Relaxed structures from a DFT study of these cases:
- an O vacancy with added 2 H near the interface of amorphous Al2O3 on amorphous In3GaZn2O8
- an O vacancy near the interface of amorphous Al2O3 on amorphous In3GaZn2O8

They can include metastable forms and reference structures, such as a clean host or a free molecule. Learned potentials proposed many of the starting structures, and made any amorphous part.

A periodic cell (Al52Ga10H2In30O157Zn20, charge +4), relaxed in r2SCAN:
271
Lattice="11 0 0 0 11 0 0 0 26.1985" pbc="T T T"
O 7.527 9.46 0.244
O 0.313 10.128 0.206
In 8.259 3.47 0.369
In 2.534 3.804 0.574
O 5.574 7.141 0.603
Zn 6.879 0.202 0.799
Zn 3.545 0.41 0.751
O 9.267 5.138 0.961
Ga 5.735 5.255 1.022
In 3.509 7.468 1.051
In 9.386 9.158 1.074
O 5.994 3.199 1.17
O 1.366 7.793 1.181
O 3.86 5.235 1.404
In 0.073 6.127 1.357
Zn 0.051 2.574 1.544
O 9.216 2.223 1.738
O 3.267 9.721 1.669
O 3.301 2.112 1.885
Zn 1.34 9.766 1.919
O 1.09 4.03 2.277
O 9.394 7.513 2.392
O 5.822 0.113 2.453
O 0.862 0.882 2.496
Zn 8.457 5.727 2.622
O 8.789 10.557 2.57
O 6.533 5.631 2.75
In 5.299 2.138 2.784
O 4.029 7.299 3.127
Ga 10.303 0.243 3.336
Ga 2.312 1.639 3.405
Zn 4.136 5.231 3.383
In 4.345 9.578 3.426
Zn 8.886 2.787 3.526
O 0.14 9.527 3.549
O 0.535 6.577 3.582
O 7.167 2.019 3.886
O 9.451 4.563 3.979
Zn 2.299 7.18 4.042
Ga 10.163 7.806 4.084
In 7.275 10.74 4.12
O 3.531 0.474 4.208
O 4.671 3.559 4.236
In 0.666 4.52 4.273
O 6.118 8.995 4.279
In 6.439 6.958 4.481
O 10.026 1.494 4.62
O 1.778 2.644 4.874
O 2.685 5.409 4.853
O 8.552 7.22 5.03
O 2.858 8.823 4.952
Zn 1.123 9.638 5.211
In 6.369 2.973 5.54
O 6.87 5.069 5.621
O 8.645 10.206 5.781
O 6.248 0.576 5.859
O 10.886 8.199 5.886
Zn 4.25 0.59 5.961
In 8.987 5.086 5.99
In 3.202 3.867 6.064
O 0.135 4.858 6.274
O 5.332 7.095 6.345
Zn 1.153 1.638 6.444
In 9.164 1.084 6.49
O 4.642 2.429 6.651
O 8.174 3.027 6.703
In 3.783 8.284 6.712
O 1.325 10.706 6.762
Zn 0.439 6.609 6.918
In 8.898 8.426 6.892
Zn 5.949 5.531 7.254
O 4.267 10.191 7.453
O 10.649 1.93 7.564
O 9.402 6.468 7.61
In 6.449 10.725 7.715
O 2.224 2.74 7.753
O 1.944 7.789 7.772
O 4.286 4.804 8.047
Ga 0.965 9.481 8.041
O 7.223 8.864 8.179
O 8.16 0.774 8.41
In 4.095 2.698 8.634
O 10.281 9.094 8.688
In 8.046 2.935 8.806
O 6.979 4.839 8.867
O 5.345 0.993 9.209
In 0.46 2.895 9.152
Zn 8.816 5.674 9.252
In 3.821 10.561 9.548
O 9.661 3.96 9.719
Zn 2.297 7.465 9.672
O 1.88 9.745 9.674
In 5.121 5.31 9.968
In 6.835 8.435 10.167
O 4.667 8.823 10.223
O 1.862 3.837 10.324
Ga 10.268 8.114 10.295
In 8.877 0.211 10.359
O 10.662 1.305 10.438
O 8.67 7.225 10.437
O 4.788 3.349 10.546
O 0.648 6.968 10.593
O 3.057 1.262 10.758
O 7.827 2.077 10.769
O 3.326 6.3 10.802
Zn 0.725 10.779 10.874
Zn 5.955 1.77 11.017
O 7.255 10.222 11.125
O 6.175 6.643 11.158
Ga 3.147 3.031 11.406
O 10.161 9.584 11.493
H 2.636 0.759 11.563
In 1.346 5.326 11.785
In 9.298 3.026 11.914
In 4.464 7.594 11.987
Zn 7.991 6.347 12.135
O 1.791 0.108 12.465
O 10.918 4.007 12.538
O 7.89 4.52 12.503
O 5.3 1.264 12.739
O 2.954 4.146 12.777
Zn 6.15 10.54 12.756
O 5.596 8.77 13.132
O 9.862 1.249 13.199
O 8.466 7.805 13.306
Ga 9.847 9.03 13.286
Ga 0.645 1.151 13.628
H 2.513 6.873 13.651
O 3.18 7.592 13.678
O 0.488 8.326 13.76
In 2.19 9.547 13.805
O 1.054 5.748 13.932
O 5.682 3.897 14.202
Al 7.541 4.25 14.22
Ga 5.91 2.059 14.278
Al 0.129 4.238 14.346
Zn 3.831 4.295 14.42
O 7.714 2.458 14.495
O 1.035 2.673 14.52
In 7.017 8.501 14.654
O 6.679 10.634 14.695
O 9.41 4.599 14.794
O 9.399 9.89 14.863
O 1.009 10.898 14.89
Al 0.605 7.059 14.999
In 9.006 0.977 15.207
O 7.229 5.75 15.291
O 3.028 9.405 15.704
O 3.975 5.832 15.787
Al 8.923 5.862 15.931
O 10.075 7.215 15.869
O 5.253 1.545 15.979
Al 3.597 7.692 16.015
O 5.527 7.688 15.983
O 3.054 3.5 16.199
O 1.889 6.982 16.168
Al 6.186 0.059 16.337
Al 1.181 2.635 16.329
O 0.714 4.429 16.265
Al 5.712 5.848 16.335
Al 9.695 8.945 16.367
Al 1.746 10.509 16.459
O 10.3 2.159 16.574
Al 2.334 5.21 16.552
O 7.99 8.496 16.643
O 7.843 0.346 16.92
O 1.965 1.185 16.966
Al 4.502 2.828 16.996
O 0.208 9.641 17.069
O 5.633 4.205 17.181
O 8.763 4.987 17.443
O 5.439 9.835 17.37
Al 9.431 3.341 17.52
Al 6.481 8.261 17.536
O 7.763 2.782 17.932
O 3.792 7.781 17.894
O 6.571 6.385 17.957
Al 7.113 4.452 18.147
O 2.523 10.238 18.226
O 2.433 5.311 18.334
Al 4.056 9.443 18.4
Al 7.789 1.134 18.486
O 4.112 2.058 18.512
Al 2.423 1.185 18.774
O 1.296 2.693 18.814
Al 0.764 9.597 18.793
Al 2.66 6.945 18.961
O 6.326 0.522 19.232
O 9.954 3.413 19.22
O 1.264 7.948 19.204
Al 1.25 4.401 19.315
O 6.754 8.529 19.285
O 9.258 0.857 19.428
O 10.118 9.075 19.416
O 0.021 5.642 19.521
O 0.757 0.27 19.57
Al 10.793 1.875 19.606
Al 7.165 6.792 19.704
O 7.419 4.739 19.887
Al 4.963 1.528 20.023
Al 9.372 4.981 20.017
O 8.895 6.754 19.966
Al 10.62 7.384 19.955
O 4.459 9.36 20.169
O 3.252 0.874 20.448
Al 6.298 9.966 20.376
Al 9.402 10.341 20.351
O 3.409 6.738 20.535
O 5.891 6.394 20.89
O 5.841 2.819 20.977
O 1.935 4.295 20.975
O 7.892 10.219 21.137
O 0.4 1.957 21.309
Al 6.071 4.633 21.331
Al 4.786 7.764 21.298
Al 0.898 0.231 21.517
O 5.46 0.349 21.458
O 1.97 9.816 21.545
Al 3.7 10.445 21.547
O 9.745 4.665 21.726
Al 2.967 5.535 21.737
O 0.075 7.39 21.674
O 10.347 10.464 21.798
O 6.118 8.779 21.988
Al 1.381 3.086 22.156
Al 6.419 1.653 22.296
O 4.366 4.583 22.258
Al 1.627 8.167 22.416
O 8.104 2.176 22.644
Al 0.1 5.754 22.601
O 3.577 8.313 22.555
Al 7.508 9.531 22.719
O 7.134 4.801 22.822
O 1.88 6.348 22.836
Al 8.681 3.896 22.907
O 2.771 2.398 23.02
O 0.66 4.085 23.337
O 3.892 10.877 23.367
O 0.97 0.457 23.453
Al 4.136 3.385 23.535
O 8.953 8.868 23.517
Al 10.4 10.007 23.481
O 6.999 0.051 23.627
O 5.562 2.349 23.71
Al 2.599 0.879 23.928
O 0.697 8.823 23.884
O 10.032 5.882 24.018
O 4.994 6.469 24.049
Al 8.408 1.381 24.248
Al 6.521 5.737 24.223
Al 4.111 7.928 24.185
Al 5.355 10.796 24.379
O 9.235 3.373 24.544
Al 9.268 7.359 24.49
O 9.77 0.318 24.599
O 7.556 7.066 24.842
O 5.367 9.085 24.812
Al 10.912 4.092 24.921
O 3.999 3.405 25.305
O 2.791 8.075 25.329
Al 0.437 0.726 25.372
O 2.25 0.757 25.604
Al 5.661 2.593 25.612
O 6.548 4.569 25.559
Al 1.008 8.459 25.639
O 7.415 1.75 25.682
O 0.34 2.479 25.805
Al 6.535 8.181 25.799
O 5.139 0.765 25.857
O 10.257 7.795 25.884
O 1.009 5.051 25.969

A periodic cell (Al52Ga10H2In30O157Zn20, charge +3, net moment 1 μB), relaxed in r2SCAN:
271
Lattice="11 0 0 0 11 0 0 0 26.1985" pbc="T T T"
O 7.532 9.466 0.236
O 0.323 10.128 0.197
In 8.239 3.483 0.384
In 2.532 3.799 0.575
O 5.563 7.145 0.582
Zn 6.896 0.212 0.801
Zn 3.553 0.41 0.758
O 9.271 5.148 0.934
Ga 5.729 5.261 1.017
In 3.502 7.473 1.051
In 9.39 9.157 1.076
O 5.989 3.198 1.16
O 1.361 7.792 1.167
O 3.856 5.236 1.394
In 0.085 6.114 1.368
Zn 0.044 2.566 1.553
O 9.205 2.238 1.732
O 3.269 9.719 1.667
O 3.296 2.115 1.88
Zn 1.343 9.765 1.92
O 1.079 4.037 2.266
O 5.823 0.122 2.436
O 9.403 7.51 2.384
O 0.861 0.883 2.495
Zn 8.467 5.728 2.614
O 8.799 10.569 2.552
O 6.543 5.632 2.724
In 5.299 2.141 2.786
O 4.02 7.296 3.118
Ga 10.308 0.232 3.353
Ga 2.314 1.637 3.408
Zn 4.127 5.23 3.38
In 4.344 9.57 3.434
Zn 8.885 2.787 3.532
O 0.148 9.522 3.542
O 0.543 6.574 3.571
O 7.166 2.02 3.884
O 9.456 4.566 3.967
Zn 2.303 7.18 4.069
Ga 10.166 7.795 4.084
In 7.278 10.741 4.113
O 3.54 0.474 4.195
O 4.675 3.565 4.225
O 6.144 8.983 4.22
In 0.669 4.516 4.276
In 6.44 6.949 4.473
O 10.032 1.505 4.614
O 2.678 5.399 4.837
O 1.783 2.645 4.875
O 8.553 7.211 5.018
O 2.872 8.821 4.965
Zn 1.127 9.62 5.217
In 6.365 2.972 5.545
O 6.87 5.068 5.616
O 8.68 10.207 5.739
O 6.246 0.557 5.851
O 10.886 8.184 5.873
Zn 4.241 0.583 5.962
In 8.986 5.083 5.989
In 3.2 3.886 6.087
O 0.132 4.859 6.273
O 5.315 7.095 6.314
In 9.167 1.083 6.487
Zn 1.167 1.635 6.452
O 4.635 2.421 6.639
O 8.179 3.028 6.697
In 3.772 8.278 6.754
O 1.313 10.702 6.757
Zn 0.432 6.605 6.947
In 8.895 8.432 6.878
Zn 5.951 5.555 7.253
O 4.253 10.204 7.462
O 10.656 1.911 7.567
O 9.402 6.473 7.606
In 6.429 10.733 7.726
O 2.221 2.745 7.761
O 1.913 7.792 7.79
O 4.274 4.8 8.019
Ga 0.95 9.493 8.052
O 7.211 8.861 8.15
O 8.153 0.775 8.399
In 4.103 2.694 8.63
O 10.256 9.115 8.69
In 8.013 2.938 8.806
O 6.963 4.856 8.866
In 0.451 2.901 9.148
O 5.349 1.003 9.223
Zn 8.807 5.675 9.244
In 3.816 10.567 9.565
O 9.644 3.957 9.712
Zn 2.288 7.513 9.707
O 1.863 9.755 9.685
In 5.089 5.341 9.954
In 6.813 8.417 10.136
O 4.646 8.807 10.22
In 8.863 0.2 10.342
O 1.841 3.852 10.331
Ga 10.25 8.12 10.291
O 8.655 7.221 10.435
O 10.642 1.323 10.458
O 4.775 3.376 10.546
O 0.63 6.981 10.604
O 3.056 1.277 10.77
O 7.82 2.067 10.773
O 3.299 6.315 10.836
Zn 0.709 10.793 10.88
Zn 5.942 1.806 11.027
O 7.252 10.191 11.12
O 6.159 6.644 11.19
Ga 3.132 3.05 11.402
O 10.156 9.584 11.503
H 2.636 0.772 11.571
In 1.339 5.344 11.792
In 9.315 3.017 11.888
In 4.453 7.606 12.011
Zn 7.976 6.337 12.127
O 1.786 0.112 12.469
O 10.911 4.022 12.547
O 7.907 4.509 12.518
O 5.306 1.272 12.749
Zn 6.161 10.549 12.736
O 2.941 4.148 12.787
O 9.864 1.258 13.216
O 5.544 8.809 13.171
O 8.465 7.791 13.318
Ga 9.854 9.014 13.286
Ga 0.649 1.148 13.632
H 2.549 6.83 13.716
O 3.209 7.555 13.766
O 0.502 8.323 13.77
In 2.212 9.544 13.796
O 1.057 5.739 13.961
O 5.686 3.896 14.22
Al 7.552 4.242 14.23
Ga 5.916 2.056 14.288
Al 0.126 4.231 14.348
Zn 3.834 4.289 14.417
O 7.714 2.458 14.532
O 1.035 2.672 14.528
In 7.011 8.51 14.643
O 6.702 10.649 14.694
O 9.416 4.588 14.824
O 9.408 9.882 14.862
O 1.02 10.892 14.891
Al 0.614 7.06 15.012
In 9.009 0.968 15.204
O 7.234 5.736 15.306
O 3.027 9.399 15.713
O 3.975 5.813 15.804
Al 8.925 5.866 15.94
O 10.082 7.213 15.879
O 5.257 1.538 15.99
Al 3.597 7.677 15.986
O 5.53 7.676 15.978
O 3.055 3.488 16.206
O 1.889 6.969 16.191
Al 6.199 0.056 16.337
Al 1.186 2.623 16.331
O 0.71 4.41 16.302
Al 5.713 5.835 16.337
Al 9.695 8.944 16.365
Al 1.747 10.501 16.457
O 10.31 2.139 16.585
Al 2.334 5.197 16.563
O 7.991 8.489 16.639
O 7.854 0.336 16.928
O 1.97 1.176 16.973
Al 4.505 2.821 17
O 0.209 9.639 17.073
O 5.637 4.196 17.195
O 5.445 9.829 17.364
Al 9.455 3.351 17.504
O 8.775 4.997 17.46
Al 6.48 8.252 17.527
O 7.786 2.786 17.926
O 3.799 7.771 17.887
O 6.574 6.379 17.958
Al 7.124 4.447 18.145
O 2.526 10.232 18.232
O 2.439 5.301 18.346
Al 4.058 9.433 18.387
Al 7.799 1.139 18.483
O 4.116 2.051 18.518
Al 2.43 1.178 18.778
O 1.31 2.683 18.826
Al 0.77 9.595 18.794
Al 2.663 6.942 18.952
O 6.334 0.526 19.227
O 9.979 3.42 19.21
O 1.269 7.946 19.206
Al 1.238 4.396 19.311
O 6.756 8.526 19.277
O 9.263 0.863 19.434
O 10.122 9.076 19.421
O 0.02 5.65 19.512
O 0.758 0.266 19.573
Al 10.801 1.873 19.603
Al 7.165 6.792 19.699
O 7.426 4.732 19.887
Al 4.968 1.523 20.027
Al 9.374 4.984 20.004
O 8.894 6.756 19.967
Al 10.621 7.385 19.953
O 4.462 9.356 20.16
Al 6.3 9.963 20.365
Al 9.407 10.345 20.351
O 3.253 0.87 20.454
O 3.409 6.739 20.533
O 5.891 6.389 20.882
O 5.848 2.811 20.98
O 1.919 4.301 20.978
O 7.893 10.219 21.129
O 0.398 1.956 21.31
Al 6.075 4.627 21.326
Al 4.789 7.76 21.293
Al 0.901 0.231 21.518
O 5.463 0.341 21.45
O 1.968 9.812 21.539
Al 3.701 10.434 21.545
O 9.752 4.665 21.712
Al 2.965 5.535 21.732
O 0.075 7.388 21.672
O 10.348 10.468 21.801
O 6.123 8.775 21.979
Al 1.375 3.088 22.158
O 4.364 4.579 22.245
Al 6.43 1.639 22.302
Al 1.626 8.168 22.412
O 3.58 8.323 22.547
O 8.112 2.187 22.636
Al 0.098 5.753 22.599
Al 7.505 9.54 22.714
O 7.137 4.809 22.817
O 1.881 6.348 22.835
Al 8.687 3.911 22.901
O 2.769 2.404 23.016
O 0.651 4.083 23.341
O 3.894 10.88 23.361
O 0.978 0.458 23.451
Al 4.139 3.386 23.528
O 8.948 8.875 23.512
Al 10.396 10.01 23.483
O 6.992 0.063 23.609
O 5.563 2.352 23.704
Al 2.605 0.884 23.926
O 0.696 8.825 23.877
O 10.008 5.879 24
O 4.991 6.473 24.019
Al 6.517 5.744 24.216
Al 4.112 7.932 24.179
Al 8.443 1.431 24.254
Al 5.358 10.801 24.374
O 9.234 3.358 24.538
Al 9.26 7.362 24.484
O 9.777 0.329 24.596
O 7.548 7.074 24.834
O 5.371 9.089 24.801
Al 10.912 4.08 24.93
O 3.997 3.407 25.297
O 2.792 8.079 25.319
Al 0.448 0.723 25.374
O 2.26 0.762 25.602
Al 5.657 2.59 25.607
O 6.543 4.578 25.551
Al 1.006 8.459 25.633
O 7.417 1.757 25.674
O 5.139 0.768 25.848
O 0.341 2.474 25.808
Al 6.535 8.191 25.798
O 10.253 7.804 25.868
O 1.011 5.05 25.959

A periodic cell (Al52Ga10H2In30O157Zn20, charge +2), relaxed in r2SCAN:
271
Lattice="11 0 0 0 11 0 0 0 26.1985" pbc="T T T"
O 7.539 9.448 0.248
O 0.364 10.13 0.2
In 8.303 3.493 0.301
In 2.539 3.745 0.588
O 5.586 7.103 0.615
Zn 6.901 0.203 0.805
Zn 3.574 0.372 0.762
Ga 5.737 5.212 1.044
O 9.285 5.153 0.982
O 5.97 3.171 1.149
In 3.511 7.439 1.093
In 9.417 9.171 1.066
O 1.37 7.788 1.192
O 3.857 5.197 1.423
In 0.107 6.099 1.383
Zn 0.044 2.498 1.553
O 9.187 2.234 1.682
O 3.297 9.694 1.706
O 3.302 2.065 1.903
Zn 1.361 9.76 1.94
O 1.08 3.964 2.29
O 5.841 0.108 2.447
O 9.426 7.515 2.373
O 0.869 0.838 2.523
O 8.836 10.566 2.547
Zn 8.473 5.73 2.644
O 6.551 5.591 2.749
In 5.314 2.13 2.788
O 3.993 7.264 3.161
Ga 10.329 0.174 3.423
Ga 2.318 1.604 3.441
Zn 4.061 5.159 3.408
Zn 8.849 2.779 3.467
In 4.305 9.505 3.517
O 0.563 6.527 3.589
O 0.205 9.491 3.594
O 7.159 2.012 3.917
O 9.432 4.53 4
Ga 10.193 7.759 4.055
In 7.272 10.723 4.091
O 3.536 0.417 4.23
O 4.669 3.516 4.24
Zn 2.318 7.131 4.205
In 0.631 4.447 4.295
O 6.137 8.963 4.271
In 6.375 6.895 4.468
O 10.055 1.558 4.567
O 2.62 5.304 4.844
O 1.762 2.581 4.915
O 8.524 7.134 4.959
O 2.881 8.769 5.118
Zn 1.132 9.558 5.32
In 6.316 2.915 5.605
O 8.818 10.207 5.553
O 6.844 5.011 5.692
O 6.347 0.567 5.915
O 10.839 8.12 5.856
Zn 4.303 0.582 5.959
In 8.942 5.039 6.019
O 5.017 6.87 6.093
In 3.137 3.861 6.171
O 0.083 4.827 6.306
In 9.177 1.083 6.395
Zn 1.141 1.611 6.533
O 4.545 2.39 6.671
In 8.876 8.402 6.712
O 8.101 2.957 6.799
In 3.817 8.235 6.942
O 1.201 10.674 6.859
Zn 0.373 6.571 6.996
Zn 5.74 5.505 7.218
O 4.356 10.277 7.453
O 10.574 1.958 7.588
O 9.36 6.458 7.638
O 2.127 2.805 7.769
O 1.759 7.786 7.808
O 7.129 8.723 7.76
In 6.488 10.724 7.807
O 4.164 4.697 8.113
Ga 0.922 9.488 8.196
O 8.397 0.441 8.349
In 4.02 2.566 8.736
O 10.193 9.195 8.832
In 7.939 2.503 8.851
O 6.65 5.597 8.937
O 6 1.674 9.012
In 0.412 3.041 9.118
O 4.376 8.017 9.075
Zn 8.682 5.55 9.206
In 6.558 7.712 9.456
In 3.962 10.075 9.531
O 9.358 3.803 9.708
Zn 2.163 7.482 9.714
O 1.872 9.649 9.825
O 3.422 0.981 10
In 9.46 0.009 10.093
In 4.731 5.33 10.085
O 6.106 9.918 10.059
Ga 10.108 8.037 10.346
O 10.966 1.335 10.376
O 1.864 3.802 10.395
O 8.483 7.171 10.384
O 0.454 6.854 10.536
H 6.561 10.587 10.59
Zn 1.643 0.49 10.69
O 4.615 3.345 10.748
O 7.974 1.52 10.91
Zn 5.955 1.887 11.039
O 3.117 6.429 10.997
O 5.894 6.699 11.301
O 9.873 9.504 11.52
Ga 2.994 2.932 11.693
In 1.341 5.368 11.836
In 9.184 2.878 11.94
Zn 7.797 6.383 12.1
H 6.666 8.95 12.055
In 4.286 7.695 12.231
O 2.143 1.417 12.339
O 10.856 3.909 12.397
O 7.921 4.533 12.53
O 5.995 8.95 12.747
O 5.236 1.397 12.763
O 2.893 4.29 12.885
O 10.004 1.377 13.33
Ga 9.889 9.019 13.319
Zn 5.056 10.605 13.309
O 8.48 7.761 13.351
In 2.432 9.548 13.52
Ga 0.835 1.485 13.629
O 0.605 8.422 13.721
O 0.745 5.751 13.899
O 3.686 7.101 14.048
Al 10.94 4.233 14.124
O 5.686 4.093 14.221
Zn 4 5.089 14.17
Ga 5.82 2.266 14.283
Al 7.554 4.307 14.261
O 7.667 2.482 14.428
O 1.301 10.972 14.555
In 7.111 8.571 14.705
O 0.913 2.923 14.762
O 9.338 9.939 14.841
O 6.226 10.461 14.815
O 9.4 4.541 14.929
Al 0.699 7.116 14.931
In 9.1 1.132 15.25
O 7.295 5.776 15.368
O 2.988 9.273 15.583
O 10.135 7.283 15.803
O 5.21 1.651 15.946
Al 3.642 7.577 15.894
Al 8.98 5.936 15.978
O 5.622 7.7 15.992
O 4.065 5.745 16.112
O 1.898 6.819 16.143
Al 1.813 10.483 16.242
Al 9.734 8.983 16.338
Al 6.084 0.144 16.413
O 2.929 3.504 16.405
Al 1.226 2.648 16.541
Al 5.798 5.854 16.46
O 10.362 2.066 16.706
Al 2.367 5.168 16.736
O 8.055 8.541 16.694
O 7.789 0.444 16.814
O 2.017 1.104 16.868
O 0.274 9.695 16.928
Al 4.488 2.928 17.004
O 0.575 4.317 17.083
O 5.773 4.164 17.254
Al 9.797 3.566 17.491
O 8.883 5.133 17.531
Al 6.516 8.3 17.55
O 5.449 9.868 17.451
O 8.06 2.871 17.904
O 3.807 7.768 17.872
O 6.633 6.426 18.007
Al 7.281 4.432 18.165
O 2.569 10.225 18.17
Al 7.916 1.22 18.402
Al 4.061 9.399 18.413
O 4.188 2.003 18.455
O 2.495 5.319 18.484
Al 2.511 1.108 18.702
Al 0.813 9.612 18.675
O 1.403 2.564 18.799
Al 2.69 6.967 18.982
Al 1.079 4.373 19.124
O 6.459 0.597 19.2
O 1.305 8 19.184
O 10.189 3.492 19.28
O 6.81 8.565 19.292
O 10.132 9.092 19.288
O 9.33 0.867 19.401
O 0.007 5.752 19.515
O 0.798 0.2 19.565
Al 10.884 1.839 19.573
Al 7.206 6.833 19.73
O 7.505 4.746 19.912
Al 5.037 1.533 19.965
Al 10.65 7.447 19.958
Al 9.417 5.055 20.062
O 8.906 6.83 20.104
O 4.513 9.36 20.18
Al 6.365 9.998 20.348
Al 9.46 10.339 20.301
O 3.337 0.848 20.394
O 3.434 6.791 20.559
O 5.88 2.844 20.938
O 1.837 4.303 20.899
O 5.92 6.402 20.89
O 7.959 10.217 21.124
O 0.434 1.897 21.299
Al 6.098 4.65 21.318
Al 4.815 7.769 21.324
O 5.54 0.367 21.424
Al 0.943 0.184 21.48
Al 3.765 10.467 21.522
Al 2.942 5.492 21.635
O 2.057 9.818 21.57
O 0.147 7.427 21.668
O 9.775 4.673 21.758
O 10.407 10.391 21.762
O 6.163 8.78 21.99
Al 1.388 3.086 22.098
O 4.356 4.568 22.197
Al 6.428 1.707 22.262
Al 1.703 8.153 22.419
Al 0.161 5.758 22.583
O 3.627 8.295 22.601
O 8.122 2.146 22.68
Al 7.571 9.502 22.691
O 7.157 4.778 22.819
O 1.934 6.32 22.809
Al 8.711 3.871 22.914
O 2.785 2.381 22.972
O 0.713 4.067 23.328
O 3.952 10.89 23.338
O 0.993 0.419 23.459
Al 4.129 3.396 23.509
O 9.007 8.852 23.5
Al 10.47 9.984 23.461
O 5.573 2.368 23.682
O 7.033 10.98 23.652
Al 2.631 0.867 23.899
O 0.761 8.804 23.891
O 10.143 5.93 24.022
O 5.026 6.41 24.06
Al 8.357 1.231 24.232
Al 6.563 5.712 24.23
Al 4.132 7.858 24.216
Al 5.378 10.736 24.383
Al 9.31 7.359 24.488
O 9.795 0.285 24.583
O 9.286 3.473 24.554
O 7.592 7.052 24.842
O 5.372 9.037 24.837
Al 10.971 4.108 24.908
O 4.001 3.39 25.285
Al 0.479 0.713 25.354
O 2.816 8.021 25.358
O 2.304 0.749 25.583
Al 5.667 2.575 25.593
O 6.575 4.552 25.566
Al 1.035 8.444 25.65
O 7.43 1.744 25.653
O 5.162 0.739 25.837
O 0.378 2.464 25.803
Al 6.557 8.15 25.82
O 10.274 7.819 25.883
O 1.052 5.039 25.988
